Relaxed structures: La2RhBi4

In La2RhBi4, one Bi atom in 16 (site 2 of 3) was replaced by Si or Pb. All runs used one cell of 28 atoms, in which the atoms and the lattice relaxed.

La2RhBi4 (P-4m2), relaxed in HSE06 (our DFT code):
{"group": "P-4m2", "cell": {"a": 4.626, "c": 9.894}, "sites": [["Bi", "1c", 0.5, 0.5, 0.5], ["Bi", "1d", 0, 0, 0.5], ["Bi", "2g", 0, 0.5, 0.8679], ["La", "2g", 0, 0.5, 0.2296], ["Rh", "1a", 0, 0, 0]]}

La2RhBi4 (P-4m2), relaxed in HISS (our DFT code):
{"group": "P-4m2", "cell": {"a": 4.612, "c": 9.965}, "sites": [["Bi", "1c", 0.5, 0.5, 0.5], ["Bi", "1d", 0, 0, 0.5], ["Bi", "2g", 0, 0.5, 0.8717], ["La", "2g", 0, 0.5, 0.2313], ["Rh", "1a", 0, 0, 0]]}

La2RhBi4 (P-4m2), relaxed in rev-vdW-DF2 (CP2K):
{"group": "P-4m2", "cell": {"a": 4.724, "c": 9.748}, "sites": [["Bi", "1c", 0.5, 0.5, 0.5], ["Bi", "1d", 0, 0, 0.5], ["Bi", "2g", 0, 0.5, 0.8532], ["La", "2g", 0, 0.5, 0.2229], ["Rh", "1a", 0, 0, 0]]}

Si substituting for Bi (site 2 of 3) in La2RhBi4 (P-4m2), 1 in 16, relaxed in r2SCAN (our DFT code):
{"group": "I-4m2", "cell": {"a": 9.228, "c": 19.898}, "sites": [["Bi", "2b", 0, 0, 0.5], ["Bi", "4f", 0, 0.5, 0.0002], ["Bi", "8g", 0.2392, 0.2392, 0], ["Bi", "8i", 0, 0.2503, 0.1837], ["Bi", "8i", 0, 0.2523, 0.6827], ["La", "8i", 0, 0.2432, 0.8674], ["La", "8i", 0, 0.2487, 0.3662], ["Rh", "2c", 0, 0.5, 0.25], ["Rh", "2d", 0, 0.5, 0.75], ["Rh", "4e", 0, 0, 0.2514], ["Si", "2a", 0, 0, 0]]}

Si substituting for Bi (site 2 of 3) in La2RhBi4 (P-4m2), 1 in 16, relaxed in PBEsol (our DFT code):
{"group": "I-4m2", "cell": {"a": 9.182, "c": 19.109}, "sites": [["Bi", "2b", 0, 0, 0.5], ["Bi", "4f", 0, 0.5, 0.0002], ["Bi", "8g", 0.2393, 0.2393, 0], ["Bi", "8i", 0, 0.2505, 0.177], ["Bi", "8i", 0, 0.2522, 0.6766], ["La", "8i", 0, 0.2446, 0.864], ["La", "8i", 0, 0.2484, 0.3631], ["Rh", "2c", 0, 0.5, 0.25], ["Rh", "2d", 0, 0.5, 0.75], ["Rh", "4e", 0, 0, 0.251], ["Si", "2a", 0, 0, 0]]}

Si substituting for Bi (site 2 of 3) in La2RhBi4 (P-4m2), 1 in 16, relaxed in HSE06 (our DFT code):
{"group": "I-4m2", "cell": {"a": 9.178, "c": 19.851}, "sites": [["Bi", "2b", 0, 0, 0.5], ["Bi", "4f", 0, 0.5, 0.5], ["Bi", "8g", 0.2395, 0.2395, 0], ["Bi", "8i", 0, 0.2505, 0.1847], ["Bi", "8i", 0, 0.2525, 0.6838], ["La", "8i", 0, 0.2424, 0.8678], ["La", "8i", 0, 0.2487, 0.3665], ["Rh", "2c", 0, 0.5, 0.25], ["Rh", "2d", 0, 0.5, 0.75], ["Rh", "4e", 0, 0, 0.2514], ["Si", "2a", 0, 0, 0]]}

Si substituting for Bi (site 2 of 3) in La2RhBi4 (P-4m2), 1 in 16, relaxed in HISS (our DFT code):
{"group": "I-4m2", "cell": {"a": 9.153, "c": 19.978}, "sites": [["Bi", "2b", 0, 0, 0.5], ["Bi", "4f", 0, 0.5, 0.5], ["Bi", "8g", 0.2397, 0.2397, 0], ["Bi", "8i", 0, 0.2503, 0.1865], ["Bi", "8i", 0, 0.2525, 0.6856], ["La", "8i", 0, 0.242, 0.8688], ["La", "8i", 0, 0.2489, 0.3674], ["Rh", "2c", 0, 0.5, 0.25], ["Rh", "2d", 0, 0.5, 0.75], ["Rh", "4e", 0, 0, 0.2515], ["Si", "2a", 0, 0, 0]]}

Si substituting for Bi (site 2 of 3) in La2RhBi4 (P-4m2), 1 in 16, relaxed in rev-vdW-DF2 (CP2K):
{"group": "I-4m2", "cell": {"a": 9.382, "c": 19.481}, "sites": [["Bi", "2b", 0, 0, 0.5], ["Bi", "4f", 0, 0.5, 0.0007], ["Bi", "8g", 0.2397, 0.2397, 0], ["Bi", "8i", 0, 0.2506, 0.1763], ["Bi", "8i", 0, 0.2524, 0.6763], ["La", "8i", 0, 0.2442, 0.8638], ["La", "8i", 0, 0.2483, 0.3623], ["Rh", "2c", 0, 0.5, 0.25], ["Rh", "2d", 0, 0.5, 0.75], ["Rh", "4e", 0, 0, 0.2509], ["Si", "2a", 0, 0, 0]]}

Pb substituting for Bi (site 2 of 3) in La2RhBi4 (P-4m2), 1 in 16, relaxed in r2SCAN (our DFT code):
{"group": "I-4m2", "cell": {"a": 9.295, "c": 19.864}, "sites": [["Bi", "2b", 0, 0, 0.5], ["Bi", "4f", 0, 0.5, 0.5001], ["Bi", "8g", 0.2496, 0.2496, 0], ["Bi", "8i", 0, 0.2495, 0.6827], ["Bi", "8i", 0, 0.2496, 0.1829], ["La", "8i", 0, 0.2499, 0.3649], ["La", "8i", 0, 0.2515, 0.8636], ["Pb", "2a", 0, 0, 0], ["Rh", "2c", 0, 0.5, 0.25], ["Rh", "2d", 0, 0.5, 0.75], ["Rh", "4e", 0, 0, 0.25]]}

Pb substituting for Bi (site 2 of 3) in La2RhBi4 (P-4m2), 1 in 16, relaxed in PBEsol (our DFT code):
{"group": "I-4m2", "cell": {"a": 9.248, "c": 19.065}, "sites": [["Bi", "2b", 0, 0, 0.5], ["Bi", "4f", 0, 0.5, 0], ["Bi", "8g", 0.2496, 0.2496, 0], ["Bi", "8i", 0, 0.2493, 0.6761], ["Bi", "8i", 0, 0.2493, 0.1759], ["La", "8i", 0, 0.2501, 0.3614], ["La", "8i", 0, 0.2521, 0.8604], ["Pb", "2a", 0, 0, 0], ["Rh", "2c", 0, 0.5, 0.25], ["Rh", "2d", 0, 0.5, 0.75], ["Rh", "4e", 0, 0, 0.2499]]}

Pb substituting for Bi (site 2 of 3) in La2RhBi4 (P-4m2), 1 in 16, relaxed in HSE06 (our DFT code):
{"group": "I-4m2", "cell": {"a": 9.247, "c": 19.805}, "sites": [["Bi", "2b", 0, 0, 0.5], ["Bi", "4f", 0, 0.5, 0.5001], ["Bi", "8g", 0.2498, 0.2498, 0], ["Bi", "8i", 0, 0.2495, 0.6836], ["Bi", "8i", 0, 0.2496, 0.1838], ["La", "8i", 0, 0.2497, 0.3651], ["La", "8i", 0, 0.2515, 0.8638], ["Pb", "2a", 0, 0, 0], ["Rh", "2c", 0, 0.5, 0.25], ["Rh", "2d", 0, 0.5, 0.75], ["Rh", "4e", 0, 0, 0.2501]]}

Pb substituting for Bi (site 2 of 3) in La2RhBi4 (P-4m2), 1 in 16, relaxed in HISS (our DFT code):
{"group": "I-4m2", "cell": {"a": 9.22, "c": 19.952}, "sites": [["Bi", "2b", 0, 0, 0.5], ["Bi", "4f", 0, 0.5, 0.5002], ["Bi", "8g", 0.2498, 0.2498, 0], ["Bi", "8i", 0, 0.2497, 0.186], ["Bi", "8i", 0, 0.2497, 0.6857], ["La", "8i", 0, 0.2497, 0.3662], ["La", "8i", 0, 0.2508, 0.8651], ["Pb", "2a", 0, 0, 0], ["Rh", "2c", 0, 0.5, 0.25], ["Rh", "2d", 0, 0.5, 0.75], ["Rh", "4e", 0, 0, 0.2502]]}

Pb substituting for Bi (site 2 of 3) in La2RhBi4 (P-4m2), 1 in 16, relaxed in rev-vdW-DF2 (CP2K):
{"group": "I-4m2", "cell": {"a": 9.449, "c": 19.457}, "sites": [["Bi", "2b", 0, 0, 0.5], ["Bi", "4f", 0, 0.5, 0.5], ["Bi", "8g", 0.2493, 0.2493, 0], ["Bi", "8i", 0, 0.249, 0.6755], ["Bi", "8i", 0, 0.2492, 0.1755], ["La", "8i", 0, 0.2501, 0.3609], ["La", "8i", 0, 0.2526, 0.8594], ["Pb", "2a", 0, 0, 0], ["Rh", "2c", 0, 0.5, 0.25], ["Rh", "2d", 0, 0.5, 0.75], ["Rh", "4e", 0, 0, 0.2499]]}
